Relaxed structures: Fdd2 Y3Ge5(001) on Fm-3m Cu(100)

2 cells of Y3Ge5(001) on 15 of Cu(100), with [100] along [01-3]; the film is strained by −1.8% and −2.2% in the plane and +1.4% along its normal. The learned potential PET-MAD placed the film on the substrate, for up to three pairs of terminations. DFT then relaxed up to 6 Å on each side of the interface, with the rest of the substrate held and the rest of the film rigid, and the same atoms of each slab alone.

The interface (105 Cu, 40 Ge and 24 Y atoms), relaxed in r2SCAN+rVV10:
169
Lattice="2.5239 5.0479 0 -15.1436 7.5718 0 0 0 38.4" pbc="T T F"
Cu -2.524 2.523 6.717
Cu 0 2.523 6.717
Cu -7.572 5.047 6.717
Cu -5.048 5.047 6.717
Cu -2.524 5.047 6.717
Cu 0 5.047 6.717
Cu 2.524 5.047 6.717
Cu -12.62 7.571 6.717
Cu -10.096 7.571 6.717
Cu -7.572 7.571 6.717
Cu -5.048 7.571 6.717
Cu -2.524 7.571 6.717
Cu -12.62 10.095 6.717
Cu -10.096 10.095 6.717
Cu -7.572 10.095 6.717
Cu -1.263 1.261 8.435
Cu -6.311 3.784 8.435
Cu -3.787 3.785 8.435
Cu -1.263 3.784 8.435
Cu 1.261 3.784 8.435
Cu -11.358 6.308 8.435
Cu -8.834 6.308 8.435
Cu -6.31 6.308 8.435
Cu -3.787 6.308 8.435
Cu -1.263 6.308 8.435
Cu -13.882 8.832 8.435
Cu -11.358 8.832 8.435
Cu -8.834 8.832 8.435
Cu -6.311 8.832 8.435
Cu -11.358 11.356 8.435
Cu 0.001 0.001 10.213
Cu -5.047 2.525 10.213
Cu -2.523 2.525 10.213
Cu 0.001 2.525 10.213
Cu -10.095 5.049 10.213
Cu -7.571 5.049 10.213
Cu -5.047 5.049 10.213
Cu -2.523 5.049 10.213
Cu 0.001 5.049 10.213
Cu -12.619 7.573 10.213
Cu -10.095 7.573 10.213
Cu -7.571 7.573 10.213
Cu -5.047 7.573 10.213
Cu -12.619 10.097 10.213
Cu -10.095 10.097 10.213
Cu -1.262 1.262 11.967
Cu -6.31 3.786 11.967
Cu -3.786 3.786 11.967
Cu -1.262 3.786 11.967
Cu 1.262 3.786 11.967
Cu -11.358 6.31 11.967
Cu -8.834 6.31 11.967
Cu -6.31 6.31 11.967
Cu -3.786 6.31 11.967
Cu -1.262 6.31 11.967
Cu -13.882 8.834 11.967
Cu -11.358 8.834 11.967
Cu -8.834 8.834 11.967
Cu -6.31 8.834 11.967
Cu -11.358 11.358 11.967
Cu -0.004 0.009 13.734
Cu -2.529 2.519 13.722
Cu 0.005 2.515 13.735
Cu -7.572 5.049 13.722
Cu -5.052 5.021 13.739
Cu -2.528 5.038 13.738
Cu -0.006 5.043 13.741
Cu -10.091 5.076 13.739
Cu -12.614 7.577 13.723
Cu -10.077 7.578 13.748
Cu -2.542 7.566 13.747
Cu -12.613 10.1 13.741
Cu -10.091 10.105 13.738
Cu -7.557 7.585 13.761
Cu -5.063 7.559 13.761
Cu -1.279 1.273 15.513
Cu -3.78 3.747 15.528
Cu -6.334 3.766 15.537
Cu -1.287 3.752 15.495
Cu 1.262 3.786 15.488
Cu -6.338 6.236 15.527
Cu -3.811 6.248 15.497
Cu -11.362 6.349 15.53
Cu -8.808 6.331 15.54
Cu -1.256 6.322 15.495
Cu -13.863 8.822 15.512
Cu -11.362 8.822 15.496
Cu -8.806 8.898 15.499
Cu -6.282 8.909 15.525
Cu -11.332 11.391 15.495
Cu -0.082 4.992 17.211
Cu -5.14 7.368 17.237
Cu -2.546 7.48 17.244
Cu -10.067 7.668 17.245
Cu -7.473 7.782 17.242
Cu -12.54 10.15 17.211
Cu -0.037 2.544 17.263
Cu -2.469 5.063 17.256
Cu -10.153 10.083 17.257
Cu -12.58 12.598 17.263
Cu -4.983 4.892 17.405
Cu -7.574 5.043 17.45
Cu -10.164 5.21 17.411
Cu -2.59 2.583 17.488
Cu -12.549 7.512 17.487
Ge -1.468 0.934 18.92
Ge -6.572 3.389 18.926
Ge -8.566 6.704 18.924
Ge -13.676 9.156 18.92
Ge -3.29 4.4 19.34
Ge -9.336 10.731 19.348
Y -5.746 5.878 20.147
Y -1.803 6.885 20.091
Y -10.817 8.247 20.092
Y -6.874 9.265 20.149
Y -0.619 3.368 20.181
Y -12.003 11.767 20.178
Ge 0.668 5.704 21.373
Ge -8.306 6.89 21.368
Ge -4.313 8.248 21.369
Ge -13.29 9.43 21.373
Ge -3.649 5.877 22.232
Ge -8.971 9.258 22.235
Ge -2.624 2.948 22.28
Ge -12.52 7.136 22.276
Ge 1.261 3.782 22.946
Ge -7.572 5.045 22.928
Y -0.001 1.258 23.63
Y -6.311 7.569 23.619
Y -5.05 3.713 23.707
Y -1.249 5.133 23.704
Y -10.094 6.378 23.707
Y -11.371 10.005 23.704
Ge -2.463 2.499 24.796
Ge -3.847 6.33 24.791
Ge -12.68 7.592 24.791
Ge -8.773 8.809 24.796
Ge -0.173 3.316 25.753
Ge -9.006 4.578 25.753
Ge -6.134 5.51 25.756
Ge -12.444 11.82 25.756
Ge -1.893 6.937 26.282
Ge -10.726 8.199 26.282
Y -3.155 4.413 27.087
Y -9.465 10.723 27.087
Y 0.631 5.722 27.18
Y -8.203 6.984 27.18
Y -4.421 8.149 27.178
Y -13.254 9.411 27.178
Ge -0.711 3.108 28.253
Ge -5.603 5.712 28.252
Ge -7.021 9.418 28.253
Ge -11.912 12.022 28.252
Ge -4.979 3.548 29.34
Ge -1.333 5.27 29.345
Ge -10.166 6.532 29.345
Ge -11.289 9.858 29.34
Ge -0.001 1.257 29.833
Ge -6.311 7.567 29.833
Y 1.259 3.781 30.529
Y -7.575 5.043 30.529
Y -2.562 2.581 30.758
Y -3.752 6.238 30.756
Y -12.586 7.5 30.756
Y -8.872 8.891 30.758
Ge -5.186 3.843 31.781
Ge -1.135 4.979 31.786
Ge -9.969 6.241 31.786
Ge -11.495 10.153 31.781

The strained slab of Fdd2 Y3Ge5(001) alone (40 Ge and 24 Y atoms), relaxed in r2SCAN+rVV10:
64
Lattice="2.5239 5.0479 0 -15.1436 7.5718 0 0 0 26.88" pbc="T T F"
Ge 0.525 5.725 6.934
Ge -8.309 6.988 6.934
Ge -4.309 8.154 6.933
Ge -13.143 9.416 6.933
Y -0.548 3.096 8.131
Y -5.761 5.736 8.131
Y -6.858 9.406 8.132
Y -12.071 12.046 8.131
Y -1.892 6.94 8.194
Y -10.726 8.202 8.195
Ge -3.154 4.415 8.668
Ge -9.464 10.726 8.669
Ge 0.64 5.633 9.357
Ge -8.193 6.895 9.357
Ge -4.425 8.246 9.356
Ge -13.259 9.509 9.356
Ge -2.526 2.69 10.485
Ge -3.782 6.142 10.482
Ge -12.616 7.405 10.482
Ge -8.836 8.999 10.485
Ge 1.263 3.785 10.898
Ge -7.571 5.047 10.898
Y 0 1.261 11.719
Y -6.309 7.571 11.719
Y -5.016 3.728 11.76
Y -1.292 5.105 11.76
Y -10.126 6.367 11.76
Y -11.326 10.038 11.759
Ge -2.462 2.502 12.944
Ge -3.845 6.333 12.938
Ge -12.679 7.595 12.938
Ge -8.772 8.812 12.944
Ge -0.172 3.319 13.9
Ge -9.005 4.581 13.9
Ge -6.133 5.513 13.904
Ge -12.443 11.823 13.904
Ge -1.892 6.94 14.43
Ge -10.725 8.202 14.43
Y -3.154 4.415 15.235
Y -9.464 10.725 15.235
Y 0.632 5.725 15.328
Y -8.202 6.987 15.328
Y -4.42 8.152 15.326
Y -13.253 9.414 15.326
Ge -0.71 3.11 16.401
Ge -5.602 5.715 16.4
Ge -7.02 9.42 16.401
Ge -11.911 12.024 16.4
Ge -4.978 3.551 17.488
Ge -1.331 5.272 17.492
Ge -10.165 6.534 17.492
Ge -11.288 9.861 17.488
Ge 0 1.259 17.981
Ge -6.31 7.569 17.981
Y 1.26 3.784 18.677
Y -7.574 5.046 18.677
Y -2.561 2.584 18.906
Y -3.751 6.24 18.903
Y -12.585 7.502 18.903
Y -8.871 8.894 18.906
Ge -5.184 3.845 19.929
Ge -1.134 4.981 19.933
Ge -9.967 6.243 19.933
Ge -11.494 10.155 19.929
